Relaxed structures from a DFT study of Al(CH3CH(CH2)CH3)3F adsorbed on Al-terminated γ-TiAl(110)

They can include metastable forms and reference structures, such as a clean host or a free molecule. Learned potentials proposed many of the starting structures, and made any amorphous part.

A slab (Al65C12FH27Ti48), relaxed in rev-vdW-DF2 with the first 64 atoms held:
153
Lattice="13.8647 0 0 -4.3372 13.1689 0 0 0 27.5" pbc="T T F"
Al 5.795 0.823 6
Al 12.727 0.823 6
Al 3.519 2.469 6
Al 10.452 2.469 6
Al 1.244 4.115 6
Al 8.177 4.115 6
Al -1.031 5.761 6
Al 5.901 5.761 6
Al 3.626 7.407 6
Al 10.559 7.407 6
Al 1.351 9.054 6
Al 8.283 9.054 6
Al -0.924 10.7 6
Al 6.008 10.7 6
Al -3.2 12.346 6
Al 3.733 12.346 6
Ti 3.466 0 7.404
Ti 10.399 0 7.404
Ti 1.191 1.646 7.404
Ti 8.123 1.646 7.404
Ti -1.084 3.292 7.404
Ti 5.848 3.292 7.404
Ti 3.573 4.938 7.404
Ti 10.505 4.938 7.404
Ti 1.298 6.584 7.404
Ti 8.23 6.584 7.404
Ti -0.978 8.23 7.404
Ti 5.955 8.23 7.404
Ti -3.253 9.877 7.404
Ti 3.679 9.877 7.404
Ti 1.404 11.523 7.404
Ti 8.337 11.523 7.404
Al 5.795 0.823 8.808
Al 12.727 0.823 8.808
Al 3.519 2.469 8.808
Al 10.452 2.469 8.808
Al 1.244 4.115 8.808
Al 8.177 4.115 8.808
Al -1.031 5.761 8.808
Al 5.901 5.761 8.808
Al 3.626 7.407 8.808
Al 10.559 7.407 8.808
Al 1.351 9.054 8.808
Al 8.283 9.054 8.808
Al -0.924 10.7 8.808
Al 6.008 10.7 8.808
Al -3.2 12.346 8.808
Al 3.733 12.346 8.808
Ti 3.466 0 10.212
Ti 10.399 0 10.212
Ti 1.191 1.646 10.212
Ti 8.123 1.646 10.212
Ti -1.084 3.292 10.212
Ti 5.848 3.292 10.212
Ti 3.573 4.938 10.212
Ti 10.505 4.938 10.212
Ti 1.298 6.584 10.212
Ti 8.23 6.584 10.212
Ti -0.978 8.23 10.212
Ti 5.955 8.23 10.212
Ti -3.253 9.877 10.212
Ti 3.679 9.877 10.212
Ti 1.404 11.523 10.212
Ti 8.337 11.523 10.212
Al 5.788 0.822 11.63
Al 12.724 0.823 11.62
Al 3.507 2.461 11.636
Al 10.438 2.479 11.618
Al 1.235 4.1 11.638
Al 8.164 4.126 11.631
Al -1.03 5.751 11.634
Al 5.894 5.77 11.642
Al 3.631 7.408 11.647
Al 10.562 7.408 11.63
Al 1.365 9.046 11.639
Al 8.29 9.063 11.629
Al -0.91 10.69 11.622
Al 6.018 10.713 11.63
Al -3.191 12.338 11.617
Al 3.737 12.351 11.63
Ti 10.409 0.034 13.033
Ti 8.101 1.658 13.039
Ti 10.494 4.948 13.042
Ti -0.961 8.213 13.05
Ti -3.229 9.878 13.035
Ti 1.421 11.518 13.047
Ti 8.37 11.556 13.037
Ti -0.877 13.146 13.042
Ti 1.155 1.593 13.06
Ti 5.822 3.294 13.057
Ti 12.75 3.253 13.053
Ti 3.55 4.919 13.072
Ti 1.296 6.554 13.069
Ti 8.227 6.609 13.054
Ti 5.976 8.271 13.073
Ti 3.715 9.899 13.069
Al 10.411 2.491 14.345
Al 5.782 0.816 14.368
Al 3.49 2.437 14.373
Al 1.209 4.061 14.38
Al 8.157 4.132 14.362
Al -1.04 5.735 14.371
Al 5.893 5.776 14.372
Al 3.636 7.412 14.376
Al 10.566 7.415 14.37
Al 1.372 9.046 14.371
Al 8.313 9.089 14.366
Al -0.9 10.681 14.354
Al 6.059 10.766 14.391
Al -3.173 12.308 14.414
Al 3.747 12.369 14.367
Al 12.697 0.804 14.556
F 12.591 0.787 16.358
H 6.556 11.289 16.586
H -2.997 12.936 16.647
H 10.094 11.308 16.717
H 1.26 2.117 17.055
H 12.759 3.169 17.144
H -0.679 11.976 17.086
H 6.978 8.895 17.249
H -1.345 10.314 17.159
C -3.477 12.188 17.33
H 4.667 9.852 17.375
H 8.421 9.924 17.497
C 6.52 10.995 17.673
H 1.952 3.597 17.768
H -0.389 4.648 17.83
C 7.385 9.744 17.825
C -1.137 11.226 17.752
H 4.415 11.559 17.834
C 1.488 2.624 18.009
C 5.057 10.678 17.995
Al 8.741 13.159 17.998
C -0.804 3.657 18.085
C -2.434 11.754 18.375
H 2.24 2.017 18.539
H -0.391 10.954 18.517
C 7.065 12.182 18.479
H 6.294 12.98 18.495
H 12.151 3.818 18.685
C 0.218 2.807 18.846
H 10.565 9.795 18.774
H 7.426 9.436 18.884
H -2.171 12.646 18.974
H 4.958 10.384 19.054
C -0.382 1.458 19.292
C -3.024 10.709 19.327
H 7.149 11.863 19.539
H 0.507 3.384 19.748
H 9.932 11.079 19.829
H 12.56 1.66 19.871
H 0.309 0.999 20.03
H -2.3 10.424 20.105

A slab (Al65C12FH27Ti48), relaxed in rev-vdW-DF2 with the first 64 atoms held:
153
Lattice="13.8647 0 0 -4.3372 13.1689 0 0 0 27.5" pbc="T T F"
Al 5.795 0.823 6
Al 12.727 0.823 6
Al 3.519 2.469 6
Al 10.452 2.469 6
Al 1.244 4.115 6
Al 8.177 4.115 6
Al -1.031 5.761 6
Al 5.901 5.761 6
Al 3.626 7.407 6
Al 10.559 7.407 6
Al 1.351 9.054 6
Al 8.283 9.054 6
Al -0.924 10.7 6
Al 6.008 10.7 6
Al -3.2 12.346 6
Al 3.733 12.346 6
Ti 3.466 0 7.404
Ti 10.399 0 7.404
Ti 1.191 1.646 7.404
Ti 8.123 1.646 7.404
Ti -1.084 3.292 7.404
Ti 5.848 3.292 7.404
Ti 3.573 4.938 7.404
Ti 10.505 4.938 7.404
Ti 1.298 6.584 7.404
Ti 8.23 6.584 7.404
Ti -0.978 8.23 7.404
Ti 5.955 8.23 7.404
Ti -3.253 9.877 7.404
Ti 3.679 9.877 7.404
Ti 1.404 11.523 7.404
Ti 8.337 11.523 7.404
Al 5.795 0.823 8.808
Al 12.727 0.823 8.808
Al 3.519 2.469 8.808
Al 10.452 2.469 8.808
Al 1.244 4.115 8.808
Al 8.177 4.115 8.808
Al -1.031 5.761 8.808
Al 5.901 5.761 8.808
Al 3.626 7.407 8.808
Al 10.559 7.407 8.808
Al 1.351 9.054 8.808
Al 8.283 9.054 8.808
Al -0.924 10.7 8.808
Al 6.008 10.7 8.808
Al -3.2 12.346 8.808
Al 3.733 12.346 8.808
Ti 3.466 0 10.212
Ti 10.399 0 10.212
Ti 1.191 1.646 10.212
Ti 8.123 1.646 10.212
Ti -1.084 3.292 10.212
Ti 5.848 3.292 10.212
Ti 3.573 4.938 10.212
Ti 10.505 4.938 10.212
Ti 1.298 6.584 10.212
Ti 8.23 6.584 10.212
Ti -0.978 8.23 10.212
Ti 5.955 8.23 10.212
Ti -3.253 9.877 10.212
Ti 3.679 9.877 10.212
Ti 1.404 11.523 10.212
Ti 8.337 11.523 10.212
Al 5.805 0.834 11.63
Al 12.743 0.812 11.626
Al 3.523 2.474 11.628
Al 10.462 2.462 11.612
Al 1.239 4.114 11.63
Al 8.17 4.118 11.617
Al -1.044 5.753 11.635
Al 5.887 5.772 11.62
Al 3.613 7.418 11.633
Al 10.549 7.393 11.637
Al 8.283 9.043 11.635
Al 1.344 9.061 11.642
Al -0.919 10.7 11.645
Al 6.011 10.7 11.631
Al -3.185 12.338 11.638
Al 3.739 12.356 11.633
Ti 10.426 0.003 13.034
Ti 1.212 1.641 13.047
Ti 8.156 1.683 13.032
Ti 5.859 3.327 13.03
Ti 12.777 3.267 13.043
Ti 3.551 4.949 13.038
Ti 5.943 8.24 13.045
Ti 8.353 11.503 13.049
Ti 3.5 0.02 13.068
Ti 10.465 4.887 13.054
Ti 8.198 6.546 13.055
Ti 1.271 6.583 13.057
Ti -1.001 8.21 13.07
Ti 10.612 9.848 13.067
Ti 3.678 9.902 13.058
Ti 1.424 11.558 13.072
Al 12.757 0.802 14.365
Al 5.843 0.885 14.382
Al 10.491 2.442 14.425
Al 3.534 2.492 14.363
Al 1.232 4.108 14.369
Al -1.063 5.726 14.37
Al 5.861 5.779 14.351
Al 3.606 7.421 14.365
Al 10.523 7.354 14.377
Al 8.275 9.029 14.372
Al 1.341 9.065 14.372
Al -0.915 10.702 14.376
Al 6.017 10.71 14.37
Al -3.177 12.336 14.369
Al 3.763 12.39 14.373
Al 8.142 4.104 14.547
H 9.742 1.764 16.292
H 10.739 3.315 16.434
F 8.102 4.006 16.371
H 6.161 1.949 16.629
H 12.142 1.195 16.753
C 10.356 2.413 16.966
H 10.492 5.612 17.039
H 8.018 6.341 17.234
H 4.142 0.775 17.522
C 11.498 1.608 17.576
H 4.311 3.297 17.621
C 6.008 1.917 17.736
H 1.263 12.937 17.723
H 6.003 12.931 17.719
H -1.05 3.328 17.832
H 5.882 4.105 17.836
H 11.003 7.145 17.787
C 5.117 0.707 18.037
Al 8.745 3.207 17.952
C 10.684 6.111 18.005
H 8.547 7.87 17.973
H 7.822 0.81 18.131
C 5.294 3.216 18.115
C 8.278 6.823 18.19
C 10.976 0.4 18.355
C 7.396 1.8 18.389
C 12.41 2.493 18.426
H 11.528 5.593 18.486
H 7.468 12.954 18.733
H -0.608 1.916 18.827
H 7.375 6.83 18.82
C 9.43 6.089 18.884
H 4.923 0.636 19.12
H 10.369 0.722 19.217
H 5.124 3.254 19.204
H 11.855 2.923 19.276
C 9.032 4.655 19.288
H 7.256 1.772 19.489
H 9.669 6.66 19.803
H 8.111 4.705 19.901
H 9.802 4.258 19.981

A slab (Al65C12FH27Ti48), relaxed in rev-vdW-DF2 with the first 64 atoms held:
153
Lattice="13.8647 0 0 -4.3372 13.1689 0 0 0 27.5" pbc="T T F"
Al 5.795 0.823 6
Al 12.727 0.823 6
Al 3.519 2.469 6
Al 10.452 2.469 6
Al 1.244 4.115 6
Al 8.177 4.115 6
Al -1.031 5.761 6
Al 5.901 5.761 6
Al 3.626 7.407 6
Al 10.559 7.407 6
Al 1.351 9.054 6
Al 8.283 9.054 6
Al -0.924 10.7 6
Al 6.008 10.7 6
Al -3.2 12.346 6
Al 3.733 12.346 6
Ti 3.466 0 7.404
Ti 10.399 0 7.404
Ti 1.191 1.646 7.404
Ti 8.123 1.646 7.404
Ti -1.084 3.292 7.404
Ti 5.848 3.292 7.404
Ti 3.573 4.938 7.404
Ti 10.505 4.938 7.404
Ti 1.298 6.584 7.404
Ti 8.23 6.584 7.404
Ti -0.978 8.23 7.404
Ti 5.955 8.23 7.404
Ti -3.253 9.877 7.404
Ti 3.679 9.877 7.404
Ti 1.404 11.523 7.404
Ti 8.337 11.523 7.404
Al 5.795 0.823 8.808
Al 12.727 0.823 8.808
Al 3.519 2.469 8.808
Al 10.452 2.469 8.808
Al 1.244 4.115 8.808
Al 8.177 4.115 8.808
Al -1.031 5.761 8.808
Al 5.901 5.761 8.808
Al 3.626 7.407 8.808
Al 10.559 7.407 8.808
Al 1.351 9.054 8.808
Al 8.283 9.054 8.808
Al -0.924 10.7 8.808
Al 6.008 10.7 8.808
Al -3.2 12.346 8.808
Al 3.733 12.346 8.808
Ti 3.466 0 10.212
Ti 10.399 0 10.212
Ti 1.191 1.646 10.212
Ti 8.123 1.646 10.212
Ti -1.084 3.292 10.212
Ti 5.848 3.292 10.212
Ti 3.573 4.938 10.212
Ti 10.505 4.938 10.212
Ti 1.298 6.584 10.212
Ti 8.23 6.584 10.212
Ti -0.978 8.23 10.212
Ti 5.955 8.23 10.212
Ti -3.253 9.877 10.212
Ti 3.679 9.877 10.212
Ti 1.404 11.523 10.212
Ti 8.337 11.523 10.212
Al 5.789 0.822 11.63
Al 12.724 0.823 11.621
Al 3.507 2.461 11.636
Al 10.438 2.479 11.618
Al 1.235 4.1 11.638
Al 8.164 4.126 11.631
Al -1.031 5.752 11.634
Al 5.894 5.77 11.642
Al 3.631 7.408 11.647
Al 10.562 7.409 11.63
Al 1.364 9.046 11.639
Al 8.29 9.064 11.63
Al -0.91 10.69 11.623
Al 6.018 10.713 11.631
Al -3.191 12.339 11.618
Al 3.737 12.351 11.631
Ti 10.41 0.035 13.034
Ti 8.101 1.658 13.039
Ti 10.494 4.949 13.042
Ti -3.229 9.879 13.037
Ti 1.422 11.518 13.047
Ti 8.371 11.558 13.04
Ti -0.877 13.147 13.042
Ti 1.155 1.595 13.059
Ti 5.822 3.293 13.057
Ti 12.75 3.255 13.051
Ti 3.549 4.918 13.072
Ti 1.296 6.555 13.068
Ti 8.227 6.61 13.055
Ti -0.962 8.214 13.05
Ti 5.975 8.271 13.073
Ti 3.715 9.899 13.07
Al 10.411 2.492 14.344
Al 5.782 0.816 14.368
Al 3.49 2.437 14.373
Al 1.208 4.061 14.38
Al 8.157 4.132 14.362
Al -1.041 5.736 14.371
Al 5.892 5.776 14.372
Al 3.635 7.411 14.377
Al 10.566 7.416 14.37
Al 1.372 9.046 14.371
Al 8.312 9.09 14.367
Al -0.9 10.683 14.355
Al 6.059 10.766 14.392
Al -3.172 12.311 14.416
Al 3.748 12.368 14.368
Al 12.699 0.808 14.556
F 12.592 0.81 16.36
H 6.583 11.287 16.598
H -2.99 12.975 16.644
H 10.124 11.339 16.739
H 1.279 2.146 17.069
H 12.781 3.201 17.134
H -0.661 12.055 17.091
H -1.305 10.386 17.188
H 7.04 8.904 17.271
C -3.46 12.232 17.339
H 4.716 9.829 17.398
H 8.468 9.953 17.515
C 6.553 10.999 17.686
H 1.981 3.613 17.798
H -0.356 4.679 17.816
C 7.435 9.76 17.844
C -1.107 11.308 17.769
H 4.441 11.534 17.848
Al 13.085 0.021 18
C 1.501 2.646 18.029
C 5.095 10.663 18.014
C -0.785 3.695 18.074
C -2.409 11.828 18.387
H -0.356 11.057 18.535
C 7.082 12.197 18.486
H 6.303 12.986 18.497
H 2.238 2.026 18.565
H 12.167 3.87 18.665
H 10.613 9.865 18.818
C 0.222 2.839 18.85
H 7.479 9.458 18.904
H -2.156 12.732 18.973
H 5.002 10.374 19.073
C -0.394 1.496 19.292
C -2.984 10.79 19.357
H 7.17 11.884 19.548
H 0.503 3.417 19.754
H 12.54 1.705 19.853
H 9.971 11.157 19.857
H 0.282 1.037 20.044
H -2.254 10.525 20.137

A slab (Al65C12FH27Ti48), relaxed in rev-vdW-DF2 with the first 64 atoms held:
153
Lattice="13.8647 0 0 -4.3372 13.1689 0 0 0 27.5" pbc="T T F"
Al 5.795 0.823 6
Al 12.727 0.823 6
Al 3.519 2.469 6
Al 10.452 2.469 6
Al 1.244 4.115 6
Al 8.177 4.115 6
Al -1.031 5.761 6
Al 5.901 5.761 6
Al 3.626 7.407 6
Al 10.559 7.407 6
Al 1.351 9.054 6
Al 8.283 9.054 6
Al -0.924 10.7 6
Al 6.008 10.7 6
Al -3.2 12.346 6
Al 3.733 12.346 6
Ti 3.466 0 7.404
Ti 10.399 0 7.404
Ti 1.191 1.646 7.404
Ti 8.123 1.646 7.404
Ti -1.084 3.292 7.404
Ti 5.848 3.292 7.404
Ti 3.573 4.938 7.404
Ti 10.505 4.938 7.404
Ti 1.298 6.584 7.404
Ti 8.23 6.584 7.404
Ti -0.978 8.23 7.404
Ti 5.955 8.23 7.404
Ti -3.253 9.877 7.404
Ti 3.679 9.877 7.404
Ti 1.404 11.523 7.404
Ti 8.337 11.523 7.404
Al 5.795 0.823 8.808
Al 12.727 0.823 8.808
Al 3.519 2.469 8.808
Al 10.452 2.469 8.808
Al 1.244 4.115 8.808
Al 8.177 4.115 8.808
Al -1.031 5.761 8.808
Al 5.901 5.761 8.808
Al 3.626 7.407 8.808
Al 10.559 7.407 8.808
Al 1.351 9.054 8.808
Al 8.283 9.054 8.808
Al -0.924 10.7 8.808
Al 6.008 10.7 8.808
Al -3.2 12.346 8.808
Al 3.733 12.346 8.808
Ti 3.466 0 10.212
Ti 10.399 0 10.212
Ti 1.191 1.646 10.212
Ti 8.123 1.646 10.212
Ti -1.084 3.292 10.212
Ti 5.848 3.292 10.212
Ti 3.573 4.938 10.212
Ti 10.505 4.938 10.212
Ti 1.298 6.584 10.212
Ti 8.23 6.584 10.212
Ti -0.978 8.23 10.212
Ti 5.955 8.23 10.212
Ti -3.253 9.877 10.212
Ti 3.679 9.877 10.212
Ti 1.404 11.523 10.212
Ti 8.337 11.523 10.212
Al 5.792 0.821 11.63
Al 12.721 0.827 11.617
Al 3.51 2.461 11.633
Al 10.437 2.479 11.618
Al 1.236 4.103 11.635
Al 8.163 4.125 11.632
Al -1.032 5.755 11.631
Al 5.894 5.767 11.641
Al 3.629 7.405 11.644
Al 10.559 7.412 11.631
Al 1.363 9.044 11.637
Al 8.289 9.066 11.634
Al -0.91 10.689 11.628
Al 6.018 10.712 11.634
Al -3.19 12.338 11.614
Al 3.739 12.349 11.633
Ti 10.414 0.038 13.042
Ti 1.159 1.603 13.041
Ti 8.105 1.655 13.042
Ti 12.751 3.267 13.039
Ti 10.492 4.954 13.04
Ti -0.966 8.212 13.049
Ti -3.229 9.886 13.044
Ti 1.425 11.516 13.049
Ti 8.371 11.568 13.045
Ti -0.87 13.146 13.037
Ti 5.823 3.288 13.057
Ti 3.549 4.914 13.069
Ti 1.293 6.553 13.066
Ti 8.225 6.609 13.057
Ti 5.969 8.26 13.069
Ti 3.706 9.889 13.066
Al 10.415 2.497 14.346
Al 5.784 0.813 14.37
Al 3.487 2.431 14.372
Al 1.207 4.056 14.385
Al 8.158 4.13 14.365
Al -1.042 5.74 14.368
Al 5.89 5.769 14.372
Al 3.63 7.402 14.376
Al 10.564 7.418 14.37
Al 1.368 9.039 14.37
Al 8.308 9.094 14.371
Al -0.897 10.681 14.368
Al 6.049 10.753 14.377
Al -3.167 12.315 14.43
Al 3.751 12.364 14.371
Al 12.703 0.837 14.533
H 1.554 0.119 16.286
F 12.693 0.821 16.349
H 9.949 11.837 16.456
H -1.445 11.231 16.793
H 12.48 3.871 16.92
C -3.192 12.508 16.976
H 0.963 2.708 17.096
H 7.607 11.409 17.053
H 10.483 0.358 17.346
C -2.055 11.712 17.605
H 3.619 0.265 17.731
H 0.76 5.189 17.654
H 6.344 10.427 17.837
Al -0.159 0.609 17.923
H -3.239 9.901 17.89
C 12.321 3.687 17.998
C 7.232 11.052 18.03
C 0.654 2.414 18.127
H 11.709 2.775 18.089
H 4.893 12.524 18.115
C 5.809 13.108 18.308
H 11.731 4.528 18.398
C -1.1 12.625 18.375
H 8.009 10.406 18.469
C -2.586 10.571 18.473
H 1.605 2.342 18.69
C -0.198 3.55 18.719
C 0.547 4.89 18.696
H -0.237 12.06 18.761
H -1.761 9.97 18.883
C 6.895 12.233 18.944
H 9.875 0.779 18.967
H 1.511 4.82 19.223
H -0.041 5.698 19.162
H -1.612 13.091 19.232
H -3.176 10.964 19.317
C 8.149 13.052 19.32
H -0.41 3.303 19.778
H 6.462 11.81 19.872
H 12.175 0.73 19.962
H 8.789 12.428 19.976
